Relaxed point defects in AlGeP (P3m1)

Each is one defect in a periodic cell, named by the atoms that it adds and removes. Nearby atoms may have rearranged, and its site needn't be the most stable one. Unless it was free, the lattice is the bulk crystal's, which may come from another functional.

One Al vacancy (Al17Ge18P18, charge +1), loosely relaxed in r2SCAN:
53
Lattice="-11.7602 0 0 -5.8801 -10.1847 0 -5.8801 3.3949 9.6404" pbc="T T T"
P -5.88 -7.985 0.734
P -13.723 -7.929 0.728
P -9.795 -7.929 0.728
P -11.759 -4.523 0.711
P -7.835 -4.53 0.726
P -3.922 -4.531 0.723
P -5.879 -1.125 0.731
P -9.832 -1.121 0.764
P -1.929 -1.122 0.763
Al -17.639 -7.927 3.079
Al -13.735 -7.906 3.082
Al -9.785 -7.906 3.082
Al -15.688 -4.51 3.083
Al -11.759 -4.5 3.063
Al -7.834 -4.511 3.086
Al -13.705 -1.118 3.105
Al -9.812 -1.118 3.105
Al -5.88 -1.135 3.085
P -13.711 -5.637 3.835
P -9.811 -5.638 3.836
P -17.64 -5.65 3.85
P -11.759 -2.251 3.877
P -15.681 -2.246 3.865
P -7.839 -2.247 3.865
P -13.719 1.147 3.857
P -9.8 1.146 3.859
P -5.879 1.161 3.856
Ge -17.644 -5.651 6.2
Ge -13.623 -5.657 6.183
Ge -9.911 -5.666 6.187
Ge -15.702 -2.292 6.21
Ge -7.826 -2.293 6.211
Ge -11.761 -2.232 6.237
Ge -5.877 0.996 6.173
Ge -13.707 1.138 6.209
Ge -9.807 1.138 6.211
Ge -19.665 -6.812 7.115
Ge -15.616 -6.808 7.114
Ge -17.643 -3.412 7.116
Ge -13.691 -3.401 7.116
Ge -9.832 -3.406 7.116
Ge -15.645 0.017 7.123
Ge -11.757 0.025 7.103
Ge -7.867 0.013 7.122
Ge -11.761 -6.833 9.269
Al -17.639 -3.402 9.61
Al -13.699 -3.417 9.616
Al -9.821 -3.419 9.614
Al -15.676 0.019 9.626
Al -11.759 0.004 9.601
Al -7.84 0.017 9.623
Al -13.748 3.378 9.622
Al -9.771 3.379 9.621

One Al vacancy (Al17Ge18P18, charge -1), loosely relaxed in r2SCAN:
53
Lattice="-11.7602 0 0 -5.8801 -10.1847 0 -5.8801 3.3949 9.6404" pbc="T T T"
P -5.876 -7.989 0.743
P -13.73 -7.94 0.717
P -9.785 -7.941 0.718
P -7.84 -4.55 0.737
P -11.758 -4.536 0.697
P -3.918 -4.549 0.736
P -5.877 -1.145 0.727
P -9.832 -1.148 0.757
P -1.921 -1.149 0.754
Al -17.639 -7.943 3.095
Al -13.686 -7.928 3.078
Al -9.832 -7.922 3.08
Al -15.674 -4.516 3.105
Al -11.755 -4.523 3.052
Al -7.849 -4.519 3.108
Al -13.712 -1.128 3.105
Al -9.802 -1.13 3.108
Al -5.878 -1.097 3.104
P -13.703 -5.655 3.848
P -17.639 -5.662 3.862
P -9.816 -5.654 3.851
P -15.684 -2.253 3.877
P -11.759 -2.263 3.875
P -7.83 -2.255 3.878
P -13.734 1.14 3.864
P -9.785 1.14 3.864
P -5.878 1.142 3.873
Ge -17.649 -5.666 6.226
Ge -13.465 -5.718 6.218
Ge -10.113 -5.739 6.231
Ge -13.763 1.122 6.237
Ge -9.76 1.114 6.238
Ge -15.688 -2.241 6.251
Ge -11.753 -2.24 6.257
Ge -7.843 -2.243 6.253
Ge -5.887 1.604 6.311
Ge -19.718 -6.811 7.097
Ge -15.569 -6.819 7.098
Ge -17.642 -3.41 7.095
Ge -13.698 -3.434 7.082
Ge -9.81 -3.448 7.078
Ge -15.776 0.046 7.068
Ge -11.762 0.025 7.09
Ge -7.74 0.04 7.066
Ge -11.753 -6.839 9.256
Al -17.637 -3.421 9.589
Al -13.692 -3.428 9.58
Al -9.823 -3.425 9.573
Al -15.668 -0.01 9.559
Al -11.758 -0.019 9.595
Al -7.847 -0.01 9.556
Al -13.746 3.363 9.603
Al -9.766 3.363 9.605

One Al vacancy (Al17Ge18P18, charge -3), relaxed in r2SCAN:
53
Lattice="-11.7602 0 0 -5.8801 -10.1847 0 -5.8801 3.3949 9.6404" pbc="T T T"
Al -11.761 -6.791 0.01
Al -7.761 -6.822 0.021
Al -4.001 -6.823 0.021
Al -9.771 -3.324 0.023
Al -1.987 -3.323 0.022
Al -7.887 -0.065 0.021
Al -3.874 -0.063 0.021
P -5.881 -7.989 0.729
P -9.834 -1.111 0.729
P -1.925 -1.109 0.727
P -13.733 -7.935 0.756
P -9.79 -7.934 0.756
P -11.76 -4.51 0.751
P -7.844 -4.545 0.757
P -3.915 -4.544 0.757
P -5.88 -1.136 0.763
Al -17.64 -7.897 3.028
Al -13.733 -1.128 3.027
Al -9.786 -1.129 3.028
Al -13.721 -7.91 3.117
Al -9.798 -7.91 3.117
Al -15.684 -4.511 3.118
Al -11.76 -4.511 3.112
Al -7.835 -4.512 3.119
Al -5.88 -1.127 3.129
P -17.64 -5.646 3.908
P -13.723 -5.64 3.895
P -9.796 -5.64 3.895
P -15.677 -2.247 3.914
P -11.76 -2.241 3.875
P -7.842 -2.248 3.915
P -13.712 1.139 3.876
P -9.807 1.14 3.875
P -5.879 1.143 3.906
Ge -17.64 -5.664 6.278
Ge -13.644 -5.727 6.305
Ge -9.878 -5.73 6.306
Ge -15.674 -2.264 6.286
Ge -11.76 -2.295 6.258
Ge -7.849 -2.265 6.287
Ge -13.729 1.127 6.256
Ge -9.787 1.128 6.256
Ge -5.878 1.233 6.317
Ge -19.611 -6.785 7.139
Ge -15.67 -6.784 7.139
Ge -13.725 -3.431 7.14
Ge -9.798 -3.434 7.141
Ge -15.7 0.007 7.144
Ge -11.758 -0.013 7.114
Ge -7.818 0.007 7.144
Ge -17.642 -3.395 7.152
Ge -11.762 -6.782 7.526
Al -11.759 -0.015 9.635

One Al vacancy (Al17Ge18P18, charge -2, atomic moments summing to 0.6 μB), loosely relaxed in r2SCAN:
53
Lattice="-11.7602 0 0 -5.8801 -10.1847 0 -5.8801 3.3949 9.6404" pbc="T T T"
P -5.878 -7.975 0.726
P -13.724 -7.936 0.717
P -9.792 -7.936 0.717
P -11.759 -4.536 0.713
P -7.839 -4.546 0.738
P -3.92 -4.544 0.737
P -9.817 -1.142 0.744
P -5.878 -1.141 0.744
P -1.936 -1.141 0.739
Al -17.639 -7.937 3.087
Al -13.697 -7.91 3.08
Al -9.821 -7.908 3.08
Al -15.665 -4.518 3.106
Al -11.757 -4.535 3.075
Al -7.857 -4.521 3.109
Al -13.71 -1.121 3.099
Al -9.806 -1.123 3.103
Al -5.879 -1.075 3.121
P -17.64 -5.655 3.853
P -13.714 -5.653 3.862
P -9.806 -5.655 3.868
P -11.759 -2.263 3.874
P -15.684 -2.244 3.868
P -7.831 -2.247 3.869
P -13.727 1.144 3.872
P -9.791 1.144 3.872
P -5.878 1.177 3.888
Ge -17.647 -5.666 6.233
Ge -13.451 -5.825 6.266
Ge -10.114 -5.841 6.277
Ge -11.755 -2.297 6.266
Ge -15.671 -2.23 6.257
Ge -7.852 -2.234 6.26
Ge -13.735 1.117 6.258
Ge -9.785 1.11 6.259
Ge -5.881 1.655 6.337
Ge -19.682 -6.791 7.083
Ge -15.613 -6.798 7.085
Ge -13.718 -3.484 7.062
Ge -9.795 -3.494 7.059
Ge -17.64 -3.392 7.076
Ge -11.761 -0.026 7.099
Ge -15.771 0.077 7.059
Ge -7.744 0.071 7.054
Ge -11.753 -6.834 9.233
Al -7.847 -0.009 9.547
Al -17.638 -3.411 9.573
Al -13.702 -3.42 9.558
Al -9.814 -3.418 9.554
Al -15.671 -0.008 9.552
Al -11.759 -0.015 9.596
Al -13.732 3.371 9.581
Al -9.784 3.371 9.583

One Ge vacancy (Al18Ge17P18, charge +2), loosely relaxed in r2SCAN:
53
Lattice="-11.7602 0 0 -5.8801 -10.1847 0 -5.8801 3.3949 9.6404" pbc="T T T"
Al -11.76 -6.789 0.001
Al -5.88 -3.392 0.433
P -13.726 -7.917 0.768
P -9.794 -7.917 0.767
P -5.88 -7.93 0.765
P -11.761 -4.522 0.771
P -7.861 -4.544 0.765
P -3.899 -4.543 0.768
P -9.803 -1.13 0.768
P -5.88 -1.098 0.759
P -1.958 -1.13 0.769
Al -17.641 -7.91 3.122
Al -13.725 -7.913 3.129
Al -9.797 -7.912 3.128
Al -11.762 -4.524 3.125
Al -13.727 -1.118 3.124
Al -9.792 -1.117 3.123
Al -5.88 -1.122 3.147
Al -15.682 -4.521 3.154
Al -7.838 -4.521 3.152
P -17.641 -5.65 3.899
P -13.719 -5.649 3.891
P -9.803 -5.647 3.889
P -15.68 -2.252 3.888
P -7.841 -2.253 3.886
P -11.759 -2.235 3.89
P -13.71 1.141 3.904
P -9.813 1.14 3.907
P -5.88 1.146 3.88
Ge -13.703 -5.68 6.233
Ge -9.826 -5.678 6.231
Ge -15.7 -2.273 6.246
Ge -11.756 -2.344 6.211
Ge -7.81 -2.276 6.243
Ge -5.883 1.153 6.223
Ge -17.643 -5.633 6.262
Ge -13.687 1.128 6.25
Ge -9.84 1.123 6.253
Ge -19.575 -6.786 7.143
Ge -15.711 -6.789 7.143
Ge -11.763 -6.798 7.141
Ge -17.635 -3.39 7.148
Ge -13.746 -3.38 7.139
Ge -9.763 -3.377 7.14
Ge -15.659 -0.037 7.145
Ge -7.862 -0.043 7.145
Al -19.628 -6.78 9.631
Al -15.653 -6.781 9.629
Al -13.71 -3.423 9.63
Al -9.809 -3.421 9.633
Al -19.584 0.014 9.637
Al -15.697 0.014 9.637
Al -5.88 3.389 9.637

One Ge vacancy (Al18Ge17P18, charge -2), relaxed in r2SCAN:
53
Lattice="-11.7602 0 0 -5.8801 -10.1847 0 -5.8801 3.3949 9.6404" pbc="T T T"
P -11.762 -4.582 0.738
P -9.781 -1.168 0.733
P -1.98 -1.167 0.733
P -13.728 -7.954 0.76
P -9.791 -7.955 0.758
P -5.881 -7.994 0.804
P -7.821 -4.561 0.766
P -3.94 -4.561 0.766
P -5.881 -1.165 0.789
Al -13.742 -7.942 3.141
Al -9.78 -7.945 3.138
Al -15.663 -4.554 3.123
Al -7.857 -4.554 3.121
Al -11.763 -4.454 3.11
Al -13.624 -1.196 3.105
Al -9.898 -1.195 3.106
Al -17.64 -7.978 3.16
Al -5.88 -1.162 3.151
P -17.641 -5.681 3.874
P -13.698 -5.674 3.894
P -9.825 -5.674 3.889
P -15.647 -2.28 3.883
P -11.761 -2.289 3.945
P -7.874 -2.281 3.883
P -13.722 1.084 3.919
P -9.799 1.084 3.921
P -5.882 1.114 3.898
Ge -17.641 -5.683 6.247
Ge -13.696 -5.64 6.283
Ge -9.836 -5.648 6.273
Ge -15.483 -2.308 6.253
Ge -8.033 -2.307 6.252
Ge -13.62 1.049 6.319
Ge -5.882 1.039 6.269
Ge -9.907 1.05 6.322
Ge -11.758 -0.44 7.028
Ge -11.765 -6.874 7.1
Ge -19.598 -6.829 7.098
Ge -15.683 -6.832 7.099
Ge -17.635 -3.421 7.098
Ge -13.283 -3.364 7.122
Ge -10.207 -3.378 7.126
Ge -15.637 -0.049 7.115
Ge -7.886 -0.046 7.115
Al -11.761 -0.009 9.504
Al -17.639 -3.443 9.606
Al -13.686 -3.436 9.609
Al -9.834 -3.438 9.618
Al -15.671 -0.052 9.612
Al -7.851 -0.051 9.611
Al -17.639 3.333 9.601
Al -13.704 3.36 9.599
Al -9.818 3.359 9.598

One Ge vacancy (Al18Ge17P18, charge -4), loosely relaxed in r2SCAN:
53
Lattice="-11.7602 0 0 -5.8801 -10.1847 0 -5.8801 3.3949 9.6404" pbc="T T T"
P -9.79 -1.164 0.746
P -5.884 -1.245 0.726
P -1.977 -1.163 0.741
P -13.702 -7.981 0.791
P -9.811 -7.978 0.788
P -5.879 -7.948 0.756
P -11.762 -4.577 0.756
P -7.849 -4.578 0.777
P -3.909 -4.575 0.792
Al -17.641 -7.967 3.122
Al -15.668 -4.545 3.144
Al -7.852 -4.542 3.131
Al -11.763 -4.448 3.133
Al -13.658 -1.173 3.115
Al -9.873 -1.179 3.12
Al -5.88 -1.183 3.107
Al -13.735 -7.931 3.158
Al -9.788 -7.93 3.157
P -17.644 -5.684 3.897
P -13.703 -5.655 3.927
P -9.82 -5.649 3.921
P -15.667 -2.273 3.912
P -11.77 -2.256 3.942
P -7.851 -2.272 3.908
P -13.722 1.107 3.913
P -9.801 1.1 3.915
P -5.883 1.108 3.895
Ge -17.652 -5.74 6.292
Ge -13.743 -5.54 6.341
Ge -9.818 -5.509 6.334
Ge -15.615 -2.315 6.32
Ge -7.856 -2.314 6.314
Ge -13.543 0.936 6.345
Ge -9.982 0.914 6.345
Ge -5.881 1.144 6.281
Ge -11.744 -0.928 6.916
Ge -19.651 -6.877 7.07
Ge -15.673 -6.905 7.073
Ge -11.774 -6.746 7.107
Ge -17.617 -3.453 7.118
Ge -13.452 -3.172 7.056
Ge -10.013 -3.136 7.088
Ge -15.664 -0.002 7.107
Ge -7.855 -0.005 7.106
Al -11.754 -0.143 9.422
Al -13.75 -3.441 9.535
Al -17.637 -3.451 9.616
Al -9.763 -3.438 9.56
Al -15.678 -0.044 9.598
Al -7.846 -0.045 9.598
Al -13.7 3.341 9.574
Al -9.83 3.341 9.575
Al -5.882 3.367 9.6

One Ge vacancy (Al18Ge17P18, charge +1, atomic moments summing to 0.6 μB), loosely relaxed in r2SCAN:
53
Lattice="-11.7602 0 0 -5.8801 -10.1847 0 -5.8801 3.3949 9.6404" pbc="T T T"
Al -11.76 -6.793 -0.001
Al -5.879 -3.407 0.441
P -13.724 -7.928 0.771
P -9.796 -7.928 0.768
P -5.88 -7.935 0.757
P -7.862 -4.557 0.768
P -3.896 -4.556 0.77
P -11.76 -4.524 0.777
P -9.8 -1.137 0.764
P -5.879 -1.108 0.757
P -1.959 -1.136 0.764
Al -17.638 -7.915 3.113
Al -13.733 -7.917 3.137
Al -9.79 -7.916 3.134
Al -11.761 -4.497 3.143
Al -13.708 -1.125 3.122
Al -9.812 -1.122 3.122
Al -5.879 -1.131 3.15
Al -15.676 -4.525 3.16
Al -7.842 -4.524 3.159
P -17.64 -5.652 3.903
P -13.712 -5.653 3.895
P -9.807 -5.652 3.893
P -15.674 -2.254 3.893
P -7.845 -2.253 3.892
P -11.759 -2.233 3.912
P -13.703 1.135 3.904
P -9.817 1.134 3.908
P -5.88 1.139 3.88
Ge -13.709 -5.658 6.249
Ge -9.82 -5.656 6.247
Ge -5.886 1.144 6.231
Ge -17.637 -5.64 6.277
Ge -15.682 -2.28 6.261
Ge -7.835 -2.278 6.259
Ge -11.759 -2.046 6.288
Ge -13.58 1.091 6.262
Ge -9.976 1.069 6.27
Ge -19.582 -6.806 7.126
Ge -15.693 -6.818 7.122
Ge -11.762 -6.802 7.128
Ge -17.638 -3.391 7.144
Ge -13.693 -3.371 7.112
Ge -9.818 -3.369 7.115
Ge -15.625 -0.035 7.13
Ge -7.897 -0.034 7.129
Al -19.626 -6.788 9.613
Al -15.653 -6.788 9.608
Al -13.715 -3.436 9.6
Al -9.804 -3.435 9.603
Al -15.694 0.008 9.625
Al -7.824 0.008 9.624
Al -5.879 3.381 9.623

One Ge vacancy (Al18Ge17P18, charge -1, atomic moments summing to 0.5 μB), relaxed in r2SCAN:
53
Lattice="-11.7602 0 0 -5.8801 -10.1847 0 -5.8801 3.3949 9.6404" pbc="T T T"
P -9.782 -1.17 0.734
P -1.978 -1.17 0.734
P -13.713 -7.968 0.77
P -9.807 -7.968 0.769
P -5.881 -7.991 0.787
P -11.76 -4.579 0.754
P -7.844 -4.579 0.768
P -3.918 -4.578 0.768
P -5.88 -1.184 0.769
Al -17.64 -7.968 3.143
Al -13.726 -7.943 3.139
Al -9.796 -7.945 3.136
Al -15.662 -4.554 3.128
Al -7.858 -4.554 3.127
Al -11.761 -4.43 3.129
Al -13.62 -1.206 3.103
Al -9.9 -1.204 3.104
Al -5.879 -1.171 3.139
P -17.64 -5.68 3.869
P -13.696 -5.67 3.888
P -9.825 -5.671 3.885
P -15.648 -2.282 3.873
P -7.871 -2.282 3.872
P -13.725 1.086 3.881
P -9.796 1.086 3.883
P -5.881 1.102 3.898
P -11.76 -2.264 3.993
Ge -17.641 -5.69 6.235
Ge -15.546 -2.305 6.237
Ge -7.973 -2.302 6.235
Ge -13.692 -5.659 6.261
Ge -9.837 -5.671 6.255
Ge -5.883 1.047 6.262
Ge -13.682 1.06 6.252
Ge -9.846 1.064 6.255
Ge -11.766 -6.869 7.106
Ge -19.594 -6.828 7.107
Ge -15.685 -6.826 7.106
Ge -17.637 -3.434 7.11
Ge -13.456 -3.386 7.131
Ge -10.037 -3.405 7.137
Ge -11.763 -0.218 7.101
Ge -15.658 -0.052 7.113
Ge -7.868 -0.05 7.113
Al -21.571 -3.456 9.634
Al -13.709 -3.455 9.625
Al -17.64 -3.441 9.617
Al -11.762 -0.062 9.604
Al -19.598 -0.048 9.612
Al -15.683 -0.048 9.612
Al -17.64 3.331 9.608
Al -13.708 3.35 9.607
Al -9.812 3.351 9.605

One Ge vacancy (Al18Ge17P18, charge -3, atomic moments summing to 0.6 μB), loosely relaxed in r2SCAN:
53
Lattice="-11.7602 0 0 -5.8801 -10.1847 0 -5.8801 3.3949 9.6404" pbc="T T T"
P -11.763 -4.586 0.744
P -9.783 -1.168 0.735
P -1.978 -1.165 0.735
P -13.712 -7.969 0.784
P -9.808 -7.971 0.78
P -5.884 -7.96 0.775
P -7.829 -4.573 0.772
P -3.934 -4.572 0.772
P -5.882 -1.194 0.768
Al -17.641 -7.976 3.138
Al -7.858 -4.552 3.126
Al -15.663 -4.549 3.127
Al -11.762 -4.457 3.12
Al -13.638 -1.196 3.11
Al -9.884 -1.194 3.109
Al -5.879 -1.171 3.136
Al -13.738 -7.939 3.158
Al -9.787 -7.942 3.152
P -17.641 -5.684 3.878
P -13.701 -5.666 3.913
P -9.822 -5.669 3.91
P -15.66 -2.279 3.902
P -11.759 -2.28 3.924
P -7.86 -2.28 3.896
P -13.722 1.086 3.915
P -9.802 1.086 3.919
P -5.882 1.111 3.91
Ge -17.639 -5.72 6.263
Ge -13.719 -5.586 6.317
Ge -9.805 -5.606 6.308
Ge -15.574 -2.314 6.293
Ge -7.935 -2.312 6.285
Ge -13.6 0.996 6.326
Ge -9.928 1.002 6.333
Ge -5.883 1.099 6.288
Ge -11.765 -0.586 6.979
Ge -19.607 -6.868 7.089
Ge -15.668 -6.863 7.086
Ge -11.766 -6.803 7.109
Ge -17.637 -3.439 7.097
Ge -13.406 -3.253 7.077
Ge -10.07 -3.284 7.092
Ge -15.655 -0.026 7.112
Ge -7.872 -0.027 7.111
Al -11.763 -0.055 9.471
Al -17.639 -3.451 9.604
Al -13.733 -3.442 9.558
Al -9.792 -3.444 9.578
Al -15.671 -0.054 9.609
Al -7.852 -0.051 9.608
Al -13.701 3.351 9.589
Al -9.823 3.35 9.586
Al -5.879 3.357 9.606

One P vacancy (Al18Ge18P17, charge +1), loosely relaxed in r2SCAN:
53
Lattice="-11.7602 0 0 -5.8801 -10.1847 0 -5.8801 3.3949 9.6404" pbc="T T T"
Al -15.68 -6.803 0.022
Al -11.775 -6.805 0.05
Al -7.819 -6.803 0.049
Al -11.753 0 0.023
Al -7.84 0.001 0.023
Al -9.799 -3.385 0.061
P -9.797 -7.969 0.732
P -11.795 -4.512 0.747
P -7.8 -4.51 0.745
P -3.916 -4.531 0.774
P -5.875 -1.139 0.775
P -1.961 -1.137 0.775
P -13.752 -7.943 0.877
P -5.846 -7.945 0.881
P -9.796 -1.095 0.872
Al -9.796 -7.916 3.099
Al -15.677 -4.506 3.142
Al -11.756 -4.525 3.11
Al -7.836 -4.526 3.109
Al -13.734 -1.144 3.142
Al -5.857 -1.145 3.141
Al -13.65 -7.884 3.249
Al -9.795 -1.196 3.231
Al -17.695 -7.889 3.256
P -9.795 -5.652 3.877
P -17.635 -5.624 3.948
P -13.718 -5.622 3.946
P -11.777 -2.266 3.933
P -7.814 -2.267 3.934
P -15.676 -2.261 3.958
P -13.747 1.111 3.95
P -5.846 1.11 3.951
Ge -9.802 1.149 5.5
Ge -17.644 -5.658 6.302
Ge -13.713 -5.655 6.3
Ge -9.798 -5.661 6.261
Ge -15.678 -2.269 6.337
Ge -11.759 -2.273 6.291
Ge -7.837 -2.273 6.292
Ge -13.732 1.134 6.303
Ge -5.867 1.137 6.304
Ge -15.678 -6.905 6.989
Ge -11.661 0.058 6.98
Ge -7.936 0.058 6.98
Ge -9.799 -3.411 7.148
Ge -19.615 -6.78 7.155
Ge -11.744 -6.777 7.155
Ge -17.641 -3.395 7.19
Ge -13.715 -3.394 7.19
Ge -15.681 -0.002 7.213
Al -11.702 0.023 9.564
Al -7.891 0.025 9.564
Al -9.798 3.323 9.56

One P vacancy (Al18Ge18P17, charge -1), loosely relaxed in r2SCAN:
53
Lattice="-11.7602 0 0 -5.8801 -10.1847 0 -5.8801 3.3949 9.6404" pbc="T T T"
Al -17.615 -10.163 0.019
Al -13.741 -10.165 0.02
Al -11.729 -6.795 0.004
Al -7.863 -6.793 0.003
Al -9.797 -3.285 0.075
P -9.796 -8.006 0.733
P -13.713 -7.887 0.744
P -5.88 -7.886 0.746
P -11.737 -4.511 0.777
P -7.858 -4.51 0.779
P -3.918 -4.522 0.792
P -5.893 -1.141 0.775
P -1.942 -1.141 0.774
P -9.798 -1.016 1.011
Al -17.234 -7.854 3.092
Al -14.121 -7.855 3.09
Al -9.797 -7.943 3.12
Al -11.745 -4.495 3.142
Al -7.851 -4.495 3.142
Al -15.677 -4.432 3.164
Al -13.693 -1.067 3.15
Al -5.899 -1.065 3.151
Al -9.796 -0.896 3.505
P -9.798 -5.658 3.894
P -17.626 -5.597 3.898
P -13.73 -5.597 3.898
P -15.676 -2.157 3.93
P -13.559 1.205 3.891
P -6.035 1.207 3.891
P -11.759 -2.223 3.951
P -7.832 -2.223 3.951
Ge -9.798 0.741 5.801
Ge -17.605 -5.737 6.259
Ge -13.753 -5.732 6.259
Ge -9.8 -5.69 6.272
Ge -11.807 -2.325 6.313
Ge -7.78 -2.329 6.313
Ge -15.677 -2.248 6.308
Ge -13.683 1.109 6.26
Ge -5.914 1.109 6.259
Ge -15.679 -7.088 6.915
Ge -19.598 -6.816 7.147
Ge -11.763 -6.815 7.145
Ge -9.795 -3.414 7.114
Ge -11.731 -0.043 7.137
Ge -7.864 -0.049 7.136
Ge -17.584 -3.467 7.153
Ge -13.766 -3.461 7.151
Ge -15.679 0.046 7.172
Al -9.797 3.279 9.515
Al -9.797 -3.386 9.598
Al -19.597 -0.01 9.632
Al -11.759 -0.009 9.633

One P vacancy (Al18Ge18P17, charge -3), loosely relaxed in r2SCAN:
53
Lattice="-11.7602 0 0 -5.8801 -10.1847 0 -5.8801 3.3949 9.6404" pbc="T T T"
Al -9.789 -10.17 0
Al -7.729 -6.857 0.091
P -13.655 -7.912 0.705
P -9.784 -1.2 0.717
P -9.765 -7.916 0.827
P -7.832 -4.567 0.83
P -3.92 -4.554 0.79
P -11.775 -4.523 0.786
P -5.876 -1.144 0.782
P -1.951 -1.132 0.787
P -5.771 -7.99 0.924
Al -14.049 -7.803 3.069
Al -9.993 -0.871 3.095
Al -9.765 -7.961 3.202
Al -15.717 -4.527 3.178
Al -11.74 -4.505 3.167
Al -7.762 -4.538 3.207
Al -13.749 -1.102 3.174
Al -5.968 -1.081 3.155
Al -16.554 -8.476 3.312
P -17.578 -5.787 3.899
P -9.773 -5.658 3.916
P -13.702 -5.577 3.916
P -11.797 -2.27 3.905
P -15.74 -2.232 3.871
P -7.958 -2.195 3.863
P -13.608 1.138 3.916
P -6.022 1.208 3.869
Ge -9.956 1.235 5.954
Ge -17.634 -5.636 6.242
Ge -7.877 -2.195 6.237
Ge -5.967 1.125 6.243
Ge -13.746 -5.661 6.29
Ge -9.8 -5.649 6.287
Ge -15.68 -2.283 6.252
Ge -11.775 -2.223 6.282
Ge -13.767 1.092 6.253
Ge -19.59 -6.806 7.117
Ge -11.774 -6.796 7.138
Ge -17.67 -3.365 7.113
Ge -9.811 -3.368 7.134
Ge -15.748 -0.02 7.121
Ge -8.018 0.098 7.062
Ge -15.712 -6.816 7.164
Ge -13.708 -3.399 7.19
Ge -11.752 0.06 7.155
Al -23.481 -6.783 9.637
Al -21.555 -3.444 9.635
Al -17.594 -3.386 9.608
Al -15.673 -0.051 9.618
Al -11.769 -0.032 9.637
Al -7.873 0.008 9.589
Al -13.723 3.383 9.611

One P vacancy (Al18Ge18P17, charge -2, atomic moments summing to 0.4 μB), loosely relaxed in r2SCAN:
53
Lattice="-11.7602 0 0 -5.8801 -10.1847 0 -5.8801 3.3949 9.6404" pbc="T T T"
Al -11.758 -6.806 0.016
Al -7.83 -6.808 0.021
Al -9.797 -3.358 0.02
Al -11.733 0.001 0.007
Al -7.859 0.002 0.006
P -9.796 -7.958 0.776
P -13.726 -7.92 0.789
P -5.863 -7.924 0.796
P -11.756 -4.525 0.78
P -7.839 -4.525 0.782
P -3.917 -4.538 0.793
P -5.885 -1.139 0.785
P -1.95 -1.137 0.785
P -9.795 -1.111 0.882
Al -14.242 -7.919 3.148
Al -17.082 -7.943 3.157
Al -9.795 -7.946 3.155
Al -15.678 -4.471 3.171
Al -11.762 -4.517 3.155
Al -7.827 -4.52 3.156
Al -13.686 -1.087 3.161
Al -5.911 -1.086 3.16
Al -9.807 -0.888 3.328
P -9.795 -5.661 3.909
P -17.611 -5.65 3.912
P -13.739 -5.636 3.911
P -15.679 -2.189 3.917
P -11.746 -2.247 3.927
P -7.854 -2.242 3.925
P -13.555 1.184 3.901
P -6.038 1.187 3.899
Ge -9.805 0.984 5.699
Ge -17.608 -5.7 6.28
Ge -13.751 -5.699 6.28
Ge -9.8 -5.671 6.286
Ge -15.676 -2.274 6.295
Ge -11.779 -2.269 6.295
Ge -7.816 -2.271 6.293
Ge -13.686 1.11 6.261
Ge -5.916 1.11 6.261
Ge -15.681 -6.981 7.046
Ge -19.596 -6.807 7.14
Ge -11.765 -6.807 7.141
Ge -9.799 -3.395 7.126
Ge -15.681 0.007 7.138
Ge -11.679 0.025 7.103
Ge -7.923 0.021 7.1
Ge -17.624 -3.429 7.154
Ge -13.728 -3.43 7.156
Al -9.797 -3.412 9.616
Al -11.745 -0.007 9.613
Al -7.85 -0.005 9.613
Al -9.798 3.347 9.575

One interstitial Al atom (Al19Ge18P18, charge +1), loosely relaxed in r2SCAN:
55
Lattice="-11.7602 0 0 -5.8801 -10.1847 0 -5.8801 3.3949 9.6404" pbc="T T T"
Al -17.595 -10.146 0.02
Al -9.845 -10.148 0.019
Al -13.721 -3.479 0.021
P -7.841 -4.529 0.716
P -13.72 -7.927 0.757
P -9.798 -7.901 0.764
P -5.881 -7.9 0.766
P -11.735 -4.537 0.766
P -3.947 -4.537 0.766
P -9.792 -1.138 0.758
P -5.889 -1.139 0.757
P -1.959 -1.141 0.836
Al -17.641 -7.908 3.128
Al -13.719 -7.918 3.114
Al -9.798 -7.907 3.126
Al -15.687 -4.516 3.125
Al -11.752 -4.518 3.125
Al -7.839 -4.522 3.072
Al -9.801 -1.123 3.118
Al -5.876 -1.123 3.117
Al -13.719 -1.129 3.236
P -7.838 -2.266 3.845
P -13.72 -5.652 3.87
P -17.65 -5.639 3.86
P -9.788 -5.639 3.861
P -15.691 -2.258 3.906
P -11.747 -2.259 3.905
P -9.8 1.144 3.872
P -5.878 1.143 3.871
P -13.72 1.151 3.902
Ge -17.73 -5.632 6.214
Ge -13.721 -5.617 6.227
Ge -9.711 -5.635 6.215
Ge -7.837 -2.361 6.193
Ge -9.827 1.11 6.24
Ge -5.855 1.112 6.239
Ge -15.691 -2.273 6.266
Ge -11.746 -2.275 6.265
Ge -13.72 1.128 6.261
Ge -19.6 -6.801 7.125
Ge -15.737 -6.742 7.1
Ge -11.705 -6.739 7.101
Ge -17.645 -3.408 7.123
Ge -13.72 -3.374 7.114
Ge -9.794 -3.408 7.124
Ge -7.843 -0.109 7.098
Ge -15.663 -0.01 7.121
Ge -11.78 -0.013 7.121
Al -7.841 2.241 7.981
Al -19.601 -6.788 9.616
Al -17.65 -3.403 9.616
Al -13.72 -3.391 9.6
Al -9.789 -3.403 9.616
Al -15.674 -0.001 9.602
Al -11.768 -0.002 9.603
